Relaxed point defects in GeIrSe (P21)

Each is one defect in a periodic cell, named by the atoms that it adds and removes. Nearby atoms may have rearranged, and its site needn't be the most stable one. Unless it was free, the lattice is the bulk crystal's, which may come from another functional.

Ge in place of one Se atom (Ge25Ir24Se23, charge +2), relaxed in r2SCAN:
72
Lattice="1.075 0 11.4578 8.7131 -6.1298 -5.7213 8.7131 6.1298 -5.7213" pbc="T T T"
Ge 13.849 -0.021 -8.175
Se 10.938 -4.544 -6.086
Se 10.935 1.588 -6.083
Ir 13.266 0.84 -5.957
Ir 10.317 -2.207 -5.48
Ir 10.296 3.928 -5.478
Se 12.653 -1.491 -5.373
Ge 9.316 0.001 -4.97
Ge 15.466 -0.002 -4.971
Se 6.856 1.576 -3.554
Se 12.986 1.551 -3.553
Se 6.849 -4.564 -3.544
Ge 9.82 -3.086 -3.264
Ge 9.744 3.085 -3.273
Ir 12.1 -2.214 -3.119
Ir 5.89 3.934 -3.102
Ir 12.074 3.928 -3.094
Ir 5.999 -2.18 -3.01
Ir 9.031 -5.265 -2.594
Ir 9.06 0.868 -2.589
Ir 15.183 0.862 -2.601
Ge 11.329 -0.04 -2.452
Ge 5.167 0.002 -2.438
Ge 17.479 -0.016 -2.439
Ge 8.142 -1.415 -2.232
Se 14.268 -1.505 -2.132
Se 8.079 4.627 -2.14
Ge 11.764 -3.058 -0.725
Ge 5.594 3.076 -0.739
Ge 11.755 3.068 -0.721
Ge 5.521 -3.111 -0.632
Se 8.386 -4.54 -0.352
Ir 10.733 0.858 -0.251
Se 8.395 1.586 -0.347
Se 14.571 1.591 -0.34
Ir 4.565 0.876 -0.24
Ir 16.913 0.865 -0.224
Ir 7.655 -2.209 0.196
Ir 13.928 -2.2 0.268
Se 10.039 -1.48 0.308
Ir 7.764 3.931 0.266
Se 3.909 -1.464 0.359
Se 16.27 -1.472 0.367
Se 10.107 4.662 0.37
Ge 0.589 0.002 0.741
Ge 6.74 0.013 0.747
Ge 12.909 -0.001 0.745
Se 10.436 -4.559 2.157
Se 4.288 1.562 2.155
Se 10.448 1.562 2.155
Ge 7.189 -3.083 2.464
Ge 13.377 -3.094 2.463
Ge 7.229 3.036 2.468
Ge 13.399 3.035 2.463
Ir 9.478 -2.195 2.588
Ir 9.527 3.934 2.63
Ir 6.467 0.866 3.127
Ir 12.634 0.861 3.12
Ge 2.613 -0.019 3.28
Ge 8.755 -0.02 3.29
Se 5.542 -1.499 3.584
Se 11.676 -1.512 3.564
Se 11.715 4.628 3.576
Ge 9.214 -3.057 4.995
Ge 9.201 3.057 5.001
Se 5.86 1.59 5.384
Ir 2.021 0.872 5.479
Ir 8.197 0.857 5.515
Ir 5.2 -2.212 5.993
Se 7.568 -1.479 6.174
Ge 4.211 0.001 6.461
Ir 3.924 0.859 8.836

Ge in place of one Se atom (Ge25Ir24Se23, charge +1, atomic moments summing to 0.8 μB), loosely relaxed in r2SCAN:
72
Lattice="1.075 0 11.4578 8.7131 -6.1298 -5.7213 8.7131 6.1298 -5.7213" pbc="T T T"
Ge 13.851 -0.021 -8.173
Se 10.947 -4.537 -6.082
Se 10.939 1.591 -6.08
Ir 13.269 0.842 -5.959
Ir 10.318 -2.205 -5.477
Ir 10.306 3.933 -5.47
Se 12.652 -1.486 -5.37
Ge 9.307 -0.001 -4.97
Ge 15.465 -0.005 -4.976
Se 6.848 1.578 -3.56
Se 12.985 1.551 -3.554
Se 6.846 -4.56 -3.542
Ge 9.757 3.073 -3.269
Ge 9.791 -3.069 -3.243
Ir 12.089 -2.213 -3.115
Ir 5.889 3.934 -3.103
Ir 12.074 3.933 -3.099
Ir 5.987 -2.184 -3.026
Ir 9.035 -5.272 -2.602
Ir 9.044 0.869 -2.596
Ir 15.182 0.857 -2.6
Ge 5.17 -0.001 -2.442
Ge 11.312 -0.043 -2.447
Ge 17.478 -0.022 -2.437
Ge 8.146 -1.418 -2.234
Se 14.261 -1.508 -2.133
Se 8.076 4.63 -2.14
Ge 11.758 -3.058 -0.731
Ge 5.592 3.074 -0.739
Ge 11.753 3.065 -0.725
Ge 5.533 -3.107 -0.63
Se 8.391 -4.539 -0.357
Se 8.402 1.589 -0.35
Se 14.572 1.591 -0.339
Ir 4.574 0.876 -0.244
Ir 10.739 0.858 -0.242
Ir 16.915 0.865 -0.227
Ir 7.665 -2.219 0.209
Ir 13.926 -2.199 0.268
Se 10.039 -1.48 0.311
Ir 7.764 3.928 0.263
Se 3.917 -1.46 0.356
Se 16.27 -1.472 0.368
Se 10.105 4.658 0.364
Ge 0.593 0.006 0.739
Ge 6.745 0.01 0.736
Ge 12.913 -0.001 0.747
Se 10.438 -4.563 2.16
Se 4.285 1.565 2.153
Se 10.447 1.56 2.16
Ge 7.198 -3.089 2.471
Ge 13.379 -3.091 2.463
Ge 7.226 3.034 2.464
Ge 13.403 3.04 2.468
Ir 9.482 -2.2 2.597
Ir 9.519 3.928 2.628
Ir 6.467 0.864 3.123
Ir 12.637 0.863 3.122
Ge 2.608 -0.018 3.277
Ge 8.754 -0.023 3.288
Se 5.544 -1.503 3.582
Se 11.68 -1.508 3.568
Se 11.71 4.625 3.58
Ge 9.218 -3.057 5.006
Ge 9.213 3.068 5.001
Se 5.856 1.591 5.38
Ir 2.027 0.869 5.483
Ir 8.194 0.863 5.507
Ir 5.196 -2.212 5.992
Se 7.566 -1.476 6.166
Ge 4.208 -0.002 6.464
Ir 3.928 0.863 8.836

Ge in place of one Se atom (Ge25Ir24Se23, charge -1, atomic moments summing to 0.8 μB), loosely relaxed in r2SCAN:
72
Lattice="1.075 0 11.4578 8.7131 -6.1298 -5.7213 8.7131 6.1298 -5.7213" pbc="T T T"
Ge 13.857 -0.012 -8.177
Se 10.958 -4.534 -6.076
Se 10.956 1.59 -6.075
Ir 13.304 0.875 -5.971
Ir 10.334 -2.206 -5.469
Ir 10.311 3.935 -5.47
Se 12.663 -1.471 -5.367
Ge 9.303 -0.02 -4.954
Ge 15.478 0.011 -4.978
Se 6.824 -4.544 -3.563
Se 6.83 1.563 -3.561
Se 12.991 1.562 -3.565
Ge 9.756 3.052 -3.268
Ge 9.725 -3.01 -3.228
Ir 5.876 -2.207 -3.111
Ir 12.072 -2.211 -3.111
Ir 5.891 3.934 -3.103
Ir 12.059 3.936 -3.103
Ir 9.027 -5.256 -2.608
Ir 9.02 0.853 -2.598
Ir 15.182 0.857 -2.601
Ge 5.156 -0.033 -2.442
Ge 11.29 -0.046 -2.449
Ge 17.474 -0.022 -2.431
Ge 8.026 -1.469 -2.124
Se 14.253 -1.514 -2.139
Se 8.075 4.636 -2.141
Ge 11.754 -3.055 -0.728
Ge 5.627 -3.046 -0.74
Ge 5.592 3.075 -0.735
Ge 11.747 3.065 -0.726
Se 8.403 1.591 -0.351
Se 8.407 -4.521 -0.348
Se 14.571 1.591 -0.348
Ir 4.583 0.868 -0.244
Ir 10.742 0.862 -0.246
Ir 16.917 0.87 -0.226
Ir 7.749 -2.205 0.279
Ir 13.93 -2.205 0.266
Se 10.07 -1.483 0.339
Ir 7.763 3.932 0.264
Se 3.945 -1.475 0.353
Se 16.274 -1.471 0.365
Se 10.104 4.659 0.363
Ge 0.598 0.013 0.746
Ge 6.758 -0.006 0.734
Ge 12.914 -0.002 0.743
Se 10.444 -4.564 2.167
Se 4.279 1.564 2.155
Se 10.44 1.554 2.162
Ge 7.227 -3.1 2.48
Ge 13.387 -3.092 2.469
Ge 7.22 3.034 2.463
Ge 13.377 3.035 2.452
Ir 9.51 3.93 2.632
Ir 9.507 -2.22 2.661
Ir 6.472 0.861 3.114
Ir 12.635 0.863 3.118
Ge 2.59 -0.015 3.272
Ge 8.756 -0.041 3.296
Se 5.543 -1.511 3.574
Se 11.718 -1.509 3.577
Se 11.704 4.622 3.581
Ge 9.222 -3.053 5.017
Ge 9.212 3.066 5.002
Se 5.864 1.587 5.378
Ir 2.033 0.871 5.481
Ir 8.208 0.865 5.5
Ir 5.184 -2.212 5.963
Se 7.565 -1.476 6.118
Ge 4.207 -0.003 6.467
Ir 3.927 0.861 8.839

Ir in place of one Ge atom (Ge23Ir25Se24, charge +1), relaxed in r2SCAN:
72
Lattice="1.075 0 11.4578 8.7131 -6.1298 -5.7213 8.7131 6.1298 -5.7213" pbc="T T T"
Ge 13.838 -0.045 -8.161
Se 10.907 -4.569 -6.057
Se 10.952 1.591 -6.077
Ir 13.288 0.862 -5.961
Ir 10.289 -2.197 -5.458
Ir 10.325 3.904 -5.49
Se 12.64 -1.481 -5.365
Ge 9.291 0.02 -4.985
Ge 15.456 -0.015 -4.984
Se 6.805 -4.563 -3.556
Se 6.809 1.555 -3.571
Se 12.986 1.56 -3.567
Ge 9.761 3.033 -3.264
Ge 9.746 -3.043 -3.231
Ir 5.879 -2.208 -3.103
Ir 12.047 -2.2 -3.098
Ir 5.876 3.914 -3.107
Ir 12.05 3.924 -3.103
Ir 9.001 -5.228 -2.599
Ir 9.007 0.862 -2.612
Ir 15.182 0.869 -2.597
Ge 17.46 -0.028 -2.474
Ge 5.126 -0.03 -2.447
Ge 11.305 -0.022 -2.443
Se 8.067 4.61 -2.162
Se 8.061 -1.492 -2.137
Se 14.238 -1.507 -2.131
Ge 5.589 -3.069 -0.734
Ge 11.753 -3.06 -0.726
Ge 5.574 3.055 -0.737
Ge 11.752 3.068 -0.732
Se 8.404 -4.539 -0.355
Se 8.407 1.592 -0.353
Se 14.59 1.591 -0.334
Ir 4.571 0.85 -0.24
Ir 10.751 0.867 -0.243
Ir 16.936 0.883 -0.25
Ir 7.763 -2.201 0.256
Ir 13.931 -2.203 0.268
Ir 7.752 3.92 0.255
Se 10.096 4.651 0.349
Se 3.957 -1.488 0.36
Se 10.104 -1.472 0.359
Ge 6.759 0.006 0.746
Ir 0.68 0.145 0.691
Ge 12.922 -0.005 0.752
Se 10.431 -4.569 2.158
Se 4.269 1.563 2.151
Se 10.438 1.56 2.155
Ge 7.21 -3.088 2.459
Ge 13.376 -3.108 2.473
Ge 7.205 3.037 2.46
Ge 13.38 3.028 2.461
Ir 9.5 -2.197 2.618
Ir 9.497 3.922 2.612
Ir 6.461 0.862 3.111
Ir 12.629 0.86 3.117
Ge 2.603 -0.022 3.274
Ge 8.752 -0.022 3.278
Se 5.525 -1.508 3.583
Se 11.692 -1.515 3.59
Se 11.688 4.603 3.565
Ge 9.189 -3.022 4.981
Ge 9.193 3.062 4.984
Se 5.859 1.596 5.371
Ir 2.032 0.862 5.471
Ir 8.193 0.861 5.484
Ir 5.216 -2.202 5.985
Se 7.547 -1.469 6.09
Se 7.576 4.643 6.094
Ge 4.206 0.004 6.457
Ir 3.899 0.846 8.841

Ir in place of one Ge atom (Ge23Ir25Se24, charge +3), relaxed in r2SCAN:
72
Lattice="1.075 0 11.4578 8.7131 -6.1298 -5.7213 8.7131 6.1298 -5.7213" pbc="T T T"
Ge 13.834 -0.041 -8.163
Se 10.903 -4.574 -6.077
Se 10.946 1.604 -6.086
Ir 13.279 0.86 -5.951
Ir 10.288 -2.196 -5.47
Ir 10.311 3.954 -5.506
Se 12.643 -1.481 -5.357
Ge 9.295 0.023 -4.983
Ge 15.453 -0.017 -4.97
Se 6.804 -4.568 -3.561
Se 6.809 1.548 -3.565
Se 12.987 1.557 -3.559
Ge 9.757 3.04 -3.26
Ge 9.744 -3.04 -3.234
Ir 5.88 -2.208 -3.114
Ir 12.05 -2.201 -3.1
Ir 5.873 3.912 -3.101
Ir 12.05 3.924 -3.113
Ir 8.996 -5.231 -2.598
Ir 9.006 0.863 -2.61
Ir 15.188 0.866 -2.59
Ge 5.122 -0.029 -2.451
Ge 17.471 -0.016 -2.481
Ge 11.308 -0.017 -2.446
Se 8.064 4.606 -2.156
Se 8.061 -1.49 -2.141
Se 14.239 -1.508 -2.13
Ge 5.592 -3.079 -0.761
Ge 11.771 -3.054 -0.709
Ge 5.589 3.065 -0.731
Ge 11.765 3.071 -0.7
Se 8.379 -4.544 -0.359
Se 8.397 1.59 -0.354
Se 14.592 1.586 -0.334
Ir 4.551 0.845 -0.24
Ir 10.733 0.865 -0.246
Ir 16.935 0.877 -0.244
Ir 7.761 -2.198 0.253
Ir 13.938 -2.205 0.269
Ir 7.755 3.919 0.27
Se 3.974 -1.507 0.361
Se 10.107 -1.477 0.366
Se 16.285 -1.483 0.388
Se 10.093 4.651 0.362
Ge 6.759 0.008 0.749
Ir 0.689 0.153 0.709
Ge 12.924 -0.007 0.751
Se 10.43 -4.564 2.15
Se 4.271 1.562 2.149
Se 10.438 1.556 2.158
Ge 7.219 -3.091 2.466
Ge 13.371 -3.11 2.474
Ge 7.208 3.034 2.469
Ge 13.385 3.017 2.455
Ir 9.507 -2.194 2.617
Ir 9.525 3.931 2.627
Ir 6.459 0.86 3.113
Ir 12.626 0.858 3.116
Ge 2.61 -0.014 3.265
Ge 8.752 -0.021 3.275
Se 11.716 4.613 3.546
Se 5.528 -1.511 3.576
Se 11.698 -1.512 3.583
Ge 9.188 -3.029 4.99
Ge 9.161 3.031 4.986
Se 5.858 1.592 5.37
Ir 2.014 0.869 5.458
Ir 8.192 0.854 5.488
Ir 5.213 -2.205 5.976
Se 7.546 -1.471 6.084
Ge 4.207 0.009 6.443
Ir 3.892 0.842 8.83

Ir in place of one Ge atom (Ge23Ir25Se24, charge -1, atomic moments summing to 1.8 μB), loosely relaxed in r2SCAN:
72
Lattice="1.075 0 11.4578 8.7131 -6.1298 -5.7213 8.7131 6.1298 -5.7213" pbc="T T T"
Ge 13.836 -0.047 -8.166
Se 10.956 1.579 -6.08
Se 10.906 -4.601 -6.043
Ir 13.29 0.854 -5.969
Ir 10.289 -2.202 -5.458
Ir 10.343 3.865 -5.474
Se 12.64 -1.488 -5.365
Ge 9.292 0.01 -4.982
Ge 15.457 -0.016 -4.987
Se 6.799 -4.561 -3.561
Se 6.806 1.56 -3.57
Se 12.97 1.563 -3.568
Ge 9.759 3.042 -3.265
Ge 9.749 -3.055 -3.239
Ir 5.876 -2.208 -3.106
Ir 12.045 -2.199 -3.094
Ir 5.87 3.909 -3.094
Ir 12.055 3.925 -3.099
Ir 8.987 -5.221 -2.585
Ir 9.002 0.867 -2.61
Ir 15.175 0.86 -2.63
Ge 5.122 -0.03 -2.447
Ge 11.3 -0.019 -2.445
Ge 17.457 -0.024 -2.446
Se 8.075 4.62 -2.165
Se 8.061 -1.492 -2.14
Se 14.251 -1.506 -2.138
Ge 5.59 -3.069 -0.734
Ge 11.758 -3.063 -0.73
Ge 5.584 3.053 -0.737
Ge 11.748 3.076 -0.734
Se 14.575 1.593 -0.351
Se 8.406 -4.535 -0.344
Se 8.408 1.594 -0.346
Ir 4.61 0.845 -0.249
Ir 10.75 0.871 -0.243
Ir 16.902 0.904 -0.249
Ir 7.761 -2.201 0.261
Ir 13.917 -2.207 0.265
Ir 7.747 3.916 0.263
Se 10.092 4.657 0.35
Se 3.962 -1.49 0.357
Se 10.105 -1.471 0.358
Ge 12.924 -0.003 0.745
Ir 0.643 0.117 0.689
Ge 6.761 0.004 0.752
Se 4.265 1.569 2.149
Se 10.425 -4.563 2.166
Se 10.435 1.567 2.159
Ge 7.208 -3.093 2.454
Ge 13.382 -3.107 2.467
Ge 7.212 3.043 2.465
Ge 13.375 3.036 2.458
Ir 9.495 -2.195 2.622
Ir 9.502 3.923 2.629
Ir 6.467 0.865 3.113
Ir 12.63 0.86 3.112
Ge 2.569 -0.016 3.237
Ge 8.751 -0.021 3.282
Se 5.528 -1.502 3.579
Se 11.693 -1.515 3.588
Se 11.703 4.616 3.567
Ge 9.197 -3.039 4.981
Ge 9.214 3.067 4.998
Se 5.86 1.602 5.371
Ir 2.037 0.865 5.469
Ir 8.202 0.865 5.486
Ir 5.212 -2.199 5.983
Se 7.548 -1.468 6.088
Se 7.614 4.661 6.115
Ge 4.201 0.004 6.455
Ir 3.913 0.848 8.822

Ir in place of one Ge atom (Ge23Ir25Se24, charge -3), loosely relaxed in r2SCAN:
72
Lattice="1.075 0 11.4578 8.7131 -6.1298 -5.7213 8.7131 6.1298 -5.7213" pbc="T T T"
Ge 13.819 -0.071 -8.175
Se 10.955 1.537 -6.075
Se 10.832 -4.681 -5.979
Ir 13.288 0.828 -5.972
Ir 10.374 3.795 -5.46
Ir 10.262 -2.218 -5.442
Se 12.623 -1.509 -5.356
Ge 9.274 -0.01 -4.969
Ge 15.448 -0.028 -4.985
Se 6.773 -4.552 -3.571
Se 6.781 1.559 -3.553
Se 12.949 1.554 -3.566
Ge 9.746 3.035 -3.26
Ge 9.745 -3.079 -3.238
Ir 5.851 -2.211 -3.099
Ir 12.043 -2.204 -3.076
Ir 12.045 3.919 -3.093
Ir 5.879 3.887 -3.049
Ir 15.157 0.854 -2.655
Ir 8.962 -5.236 -2.585
Ir 8.985 0.857 -2.6
Ge 5.092 -0.036 -2.429
Ge 11.287 -0.026 -2.433
Ge 17.437 -0.017 -2.432
Se 8.046 -1.501 -2.136
Se 14.281 -1.504 -2.104
Se 8.096 4.62 -2.128
Ge 5.58 -3.085 -0.729
Ge 11.739 -3.076 -0.736
Ge 5.573 3.037 -0.718
Ge 11.73 3.074 -0.73
Se 14.52 1.589 -0.365
Se 8.395 -4.54 -0.341
Ir 16.837 0.973 -0.278
Se 8.39 1.587 -0.334
Ir 4.605 0.826 -0.235
Ir 10.731 0.869 -0.234
Ir 7.741 -2.205 0.268
Ir 13.812 -2.247 0.28
Ir 7.746 3.906 0.285
Se 3.963 -1.505 0.364
Se 10.089 -1.477 0.357
Se 10.08 4.654 0.361
Ir 0.491 -0.011 0.66
Ge 6.74 -0.003 0.768
Ge 12.895 -0.034 0.753
Se 10.411 -4.555 2.176
Se 4.238 1.569 2.16
Se 10.417 1.563 2.17
Ge 7.192 -3.094 2.457
Ge 13.398 -3.118 2.466
Ge 13.353 3.026 2.463
Ge 7.196 3.05 2.487
Ir 9.474 -2.19 2.626
Ir 9.498 3.919 2.649
Ir 12.615 0.842 3.112
Ir 6.449 0.864 3.124
Ge 2.525 -0.023 3.218
Ge 8.729 -0.022 3.296
Se 5.512 -1.498 3.589
Se 11.685 -1.535 3.594
Se 11.701 4.606 3.585
Ge 9.186 -3.032 4.98
Ge 9.239 3.043 5.007
Se 5.839 1.617 5.382
Ir 2.023 0.859 5.473
Ir 8.189 0.866 5.499
Ir 5.182 -2.195 5.995
Se 7.523 -1.461 6.101
Se 7.908 4.74 6.252
Ge 4.184 0.012 6.474
Ir 3.9 0.84 8.84

Ir in place of one Ge atom (Ge23Ir25Se24, charge +2, atomic moments summing to 0.8 μB), relaxed in r2SCAN:
72
Lattice="1.075 0 11.4578 8.7131 -6.1298 -5.7213 8.7131 6.1298 -5.7213" pbc="T T T"
Ge 13.837 -0.044 -8.162
Se 10.906 -4.571 -6.067
Se 10.95 1.601 -6.081
Ir 13.284 0.86 -5.957
Ir 10.289 -2.197 -5.463
Ir 10.315 3.935 -5.499
Se 12.642 -1.482 -5.361
Ge 9.294 0.022 -4.985
Ge 15.454 -0.017 -4.977
Se 6.804 -4.564 -3.559
Se 6.809 1.551 -3.567
Se 12.986 1.558 -3.563
Ge 9.759 3.037 -3.263
Ge 9.745 -3.04 -3.231
Ir 5.88 -2.208 -3.108
Ir 12.048 -2.202 -3.099
Ir 5.875 3.911 -3.104
Ir 12.049 3.923 -3.109
Ir 8.997 -5.229 -2.598
Ir 9.007 0.863 -2.612
Ir 15.184 0.868 -2.592
Ge 17.465 -0.023 -2.479
Ge 5.123 -0.031 -2.449
Ge 11.307 -0.021 -2.444
Se 8.066 4.608 -2.159
Se 8.061 -1.49 -2.139
Se 14.239 -1.508 -2.131
Ge 5.59 -3.076 -0.747
Ge 11.762 -3.057 -0.719
Ge 5.582 3.06 -0.734
Ge 11.758 3.069 -0.718
Se 8.392 -4.54 -0.356
Se 8.404 1.59 -0.354
Se 14.591 1.589 -0.333
Ir 4.559 0.848 -0.24
Ir 10.744 0.866 -0.244
Ir 16.935 0.88 -0.247
Ir 7.762 -2.198 0.254
Ir 13.936 -2.203 0.268
Ir 7.754 3.918 0.262
Se 3.965 -1.498 0.359
Se 10.106 -1.474 0.362
Se 16.287 -1.485 0.381
Se 10.094 4.651 0.355
Ge 6.758 0.008 0.747
Ir 0.686 0.151 0.705
Ge 12.923 -0.006 0.752
Se 10.43 -4.567 2.153
Se 4.271 1.562 2.151
Se 10.439 1.558 2.157
Ge 7.214 -3.09 2.461
Ge 13.372 -3.107 2.471
Ge 7.207 3.034 2.464
Ge 13.382 3.022 2.458
Ir 9.503 -2.197 2.616
Ir 9.511 3.925 2.619
Ir 6.46 0.86 3.113
Ir 12.628 0.859 3.117
Ge 2.608 -0.019 3.272
Ge 8.752 -0.023 3.276
Se 5.526 -1.51 3.58
Se 11.694 -1.514 3.587
Se 11.702 4.61 3.553
Ge 9.189 -3.024 4.984
Ge 9.176 3.044 4.986
Se 5.859 1.594 5.371
Ir 2.023 0.866 5.464
Ir 8.193 0.857 5.486
Ir 5.214 -2.202 5.981
Se 7.547 -1.47 6.087
Ge 4.205 0.008 6.448
Ir 3.895 0.845 8.836

Ir in place of one Ge atom (Ge23Ir25Se24, charge -2, atomic moments summing to 0.9 μB), loosely relaxed in r2SCAN:
72
Lattice="1.075 0 11.4578 8.7131 -6.1298 -5.7213 8.7131 6.1298 -5.7213" pbc="T T T"
Ge 13.833 -0.057 -8.169
Se 10.961 1.57 -6.08
Se 10.897 -4.631 -6.006
Ir 13.296 0.851 -5.974
Ir 10.292 -2.201 -5.454
Ir 10.352 3.846 -5.484
Se 12.642 -1.491 -5.368
Ge 9.29 0.006 -4.982
Ge 15.46 -0.016 -4.989
Se 6.792 -4.558 -3.569
Se 6.802 1.563 -3.569
Se 12.968 1.566 -3.569
Ge 9.764 3.049 -3.267
Ge 9.754 -3.052 -3.242
Ir 5.869 -2.207 -3.11
Ir 12.051 -2.194 -3.095
Ir 5.865 3.898 -3.08
Ir 12.064 3.929 -3.099
Ir 8.987 -5.217 -2.596
Ir 9.001 0.869 -2.614
Ir 15.173 0.864 -2.639
Ge 5.119 -0.029 -2.445
Ge 11.301 -0.015 -2.445
Ge 17.451 -0.023 -2.444
Se 8.087 4.627 -2.165
Se 8.06 -1.489 -2.143
Se 14.262 -1.502 -2.133
Ge 5.59 -3.068 -0.736
Ge 11.76 -3.059 -0.732
Ge 5.59 3.052 -0.735
Ge 11.749 3.081 -0.736
Se 14.556 1.596 -0.36
Se 8.407 -4.534 -0.349
Ir 4.625 0.842 -0.251
Ir 16.872 0.921 -0.263
Se 8.409 1.595 -0.347
Ir 10.751 0.874 -0.242
Ir 7.752 -2.203 0.267
Ir 13.897 -2.216 0.265
Ir 7.746 3.912 0.272
Se 10.09 4.661 0.342
Se 3.965 -1.492 0.355
Se 10.103 -1.47 0.351
Ge 12.919 -0.014 0.745
Ir 0.594 0.075 0.681
Ge 6.761 0.004 0.756
Se 4.266 1.576 2.15
Se 10.423 -4.561 2.167
Se 10.434 1.57 2.16
Ge 7.207 -3.089 2.453
Ge 13.39 -3.108 2.466
Ge 7.211 3.05 2.468
Ge 13.372 3.036 2.457
Ir 9.493 -2.194 2.623
Ir 9.502 3.923 2.632
Ir 6.469 0.869 3.116
Ir 12.629 0.856 3.108
Ge 2.562 -0.012 3.23
Ge 8.751 -0.021 3.283
Se 5.53 -1.496 3.582
Se 11.694 -1.519 3.585
Se 11.706 4.617 3.564
Ge 9.203 -3.047 4.979
Ge 9.222 3.066 4.997
Se 5.859 1.61 5.372
Ir 2.04 0.868 5.468
Ir 8.203 0.868 5.484
Ir 5.209 -2.193 5.984
Se 7.553 -1.467 6.09
Se 7.681 4.681 6.15
Ge 4.201 0.01 6.462
Ir 3.909 0.848 8.83

Ir in place of one Se atom (Ge24Ir25Se23, charge +1, atomic moments summing to 1.8 μB), loosely relaxed in r2SCAN:
72
Lattice="1.075 0 11.4578 8.7131 -6.1298 -5.7213 8.7131 6.1298 -5.7213" pbc="T T T"
Ge 13.849 -0.024 -8.174
Se 10.958 -4.533 -6.072
Se 10.957 1.59 -6.07
Ir 13.299 0.862 -5.968
Ir 10.31 -2.202 -5.472
Ir 10.324 3.928 -5.471
Se 12.647 -1.469 -5.361
Ge 9.284 -0.012 -4.978
Ge 15.465 -0.002 -4.965
Se 6.825 -4.583 -3.581
Se 6.807 1.572 -3.574
Se 12.985 1.561 -3.563
Ge 9.774 3.021 -3.276
Ge 9.701 -3.017 -3.216
Ir 5.916 -2.185 -3.124
Ir 12.054 -2.201 -3.098
Ir 5.893 3.931 -3.103
Ir 12.059 3.926 -3.099
Ir 9 -5.271 -2.599
Ir 8.981 0.828 -2.587
Ir 15.173 0.854 -2.596
Ge 5.15 -0.011 -2.45
Ge 11.303 -0.027 -2.435
Ge 17.472 -0.023 -2.44
Se 8.087 4.609 -2.15
Ir 8.111 -1.557 -2.132
Se 14.243 -1.509 -2.135
Ge 5.607 -3.055 -0.715
Ge 11.777 -3.06 -0.726
Ge 5.589 3.077 -0.734
Ge 11.759 3.079 -0.728
Se 8.405 -4.555 -0.325
Se 8.42 1.62 -0.332
Se 14.572 1.592 -0.342
Ir 4.588 0.872 -0.245
Ir 10.753 0.88 -0.235
Ir 16.914 0.859 -0.235
Ir 7.762 -2.203 0.278
Ir 13.934 -2.202 0.269
Se 10.098 -1.467 0.313
Ir 7.763 3.935 0.259
Se 3.95 -1.465 0.355
Se 16.276 -1.471 0.366
Se 10.109 4.667 0.365
Ge 0.602 0.003 0.743
Ge 6.759 0.017 0.751
Ge 12.923 0.004 0.754
Se 10.445 -4.564 2.158
Se 4.267 1.569 2.156
Se 10.448 1.568 2.167
Ge 7.197 -3.098 2.471
Ge 13.378 -3.091 2.469
Ge 7.213 3.043 2.465
Ge 13.395 3.037 2.475
Ir 9.5 -2.2 2.61
Ir 9.511 3.932 2.625
Ir 6.461 0.869 3.118
Ir 12.636 0.862 3.127
Ge 2.586 -0.022 3.27
Ge 8.757 -0.021 3.278
Se 5.531 -1.503 3.589
Se 11.688 -1.508 3.579
Se 11.704 4.626 3.588
Ge 9.224 -3.064 4.995
Ge 9.216 3.073 4.989
Se 5.862 1.597 5.378
Ir 2.032 0.869 5.479
Ir 8.202 0.873 5.487
Ir 5.22 -2.202 5.986
Se 7.572 -1.467 6.092
Ge 4.217 0 6.476
Ir 3.92 0.863 8.842

Ir in place of one Se atom (Ge24Ir25Se23, charge +3), loosely relaxed in r2SCAN:
72
Lattice="1.075 0 11.4578 8.7131 -6.1298 -5.7213 8.7131 6.1298 -5.7213" pbc="T T T"
Ge 13.847 -0.02 -8.185
Se 10.936 -4.538 -6.071
Se 10.97 1.589 -6.06
Ir 13.314 0.88 -5.959
Ir 10.34 3.926 -5.45
Ir 10.309 -2.192 -5.437
Se 12.655 -1.469 -5.343
Ge 9.312 0.015 -4.956
Ge 15.501 -0.067 -4.853
Se 6.805 -4.558 -3.553
Se 6.818 1.575 -3.552
Se 12.996 1.567 -3.553
Ge 9.764 -3.097 -3.222
Ge 9.763 3.047 -3.247
Ir 5.888 -2.174 -3.103
Ir 12.055 -2.202 -3.082
Ir 5.884 3.924 -3.086
Ir 12.061 3.937 -3.079
Ir 8.989 -5.259 -2.597
Ir 9.011 0.873 -2.592
Ir 15.16 0.851 -2.553
Ge 5.12 -0.005 -2.443
Ge 11.308 -0.01 -2.434
Ge 17.479 -0.025 -2.405
Se 8.075 -1.482 -2.144
Se 14.236 -1.519 -2.112
Se 8.069 4.62 -2.133
Ge 5.627 -3.085 -0.77
Ge 11.747 -3.064 -0.729
Ge 5.58 3.055 -0.714
Ge 11.751 3.072 -0.735
Ir 10.57 -5.225 -0.267
Ir 8.087 -4.578 -0.271
Se 8.408 1.583 -0.331
Se 14.557 1.592 -0.317
Ir 4.562 0.859 -0.228
Ir 10.75 0.878 -0.215
Ir 16.897 0.865 -0.202
Ir 7.838 -2.214 0.263
Ir 13.913 -2.21 0.285
Ir 7.772 3.898 0.276
Se 3.968 -1.487 0.383
Se 16.265 -1.478 0.385
Se 10.111 -1.425 0.411
Se 10.112 4.659 0.377
Ge 0.595 -0.024 0.73
Ge 6.742 0.042 0.76
Ge 12.921 0.003 0.783
Se 10.403 -4.571 2.138
Se 4.261 1.556 2.179
Se 10.451 1.574 2.182
Ge 7.244 -3.108 2.514
Ge 13.365 -3.094 2.493
Ge 7.222 3.024 2.491
Ge 13.382 3.05 2.473
Ir 9.506 -2.197 2.647
Ir 9.516 3.932 2.645
Ir 6.459 0.853 3.14
Ir 12.637 0.873 3.144
Ge 2.56 -0.021 3.278
Ge 8.766 -0.007 3.3
Se 5.542 -1.507 3.586
Se 11.692 -1.504 3.62
Se 11.703 4.623 3.603
Ge 9.226 -3.05 5.042
Ge 9.226 3.082 5.01
Se 5.842 1.585 5.396
Ir 8.194 0.884 5.505
Ir 5.227 -2.194 5.981
Se 7.565 -1.453 6.104
Ge 4.166 0.013 6.483
Ir 3.886 0.863 8.847
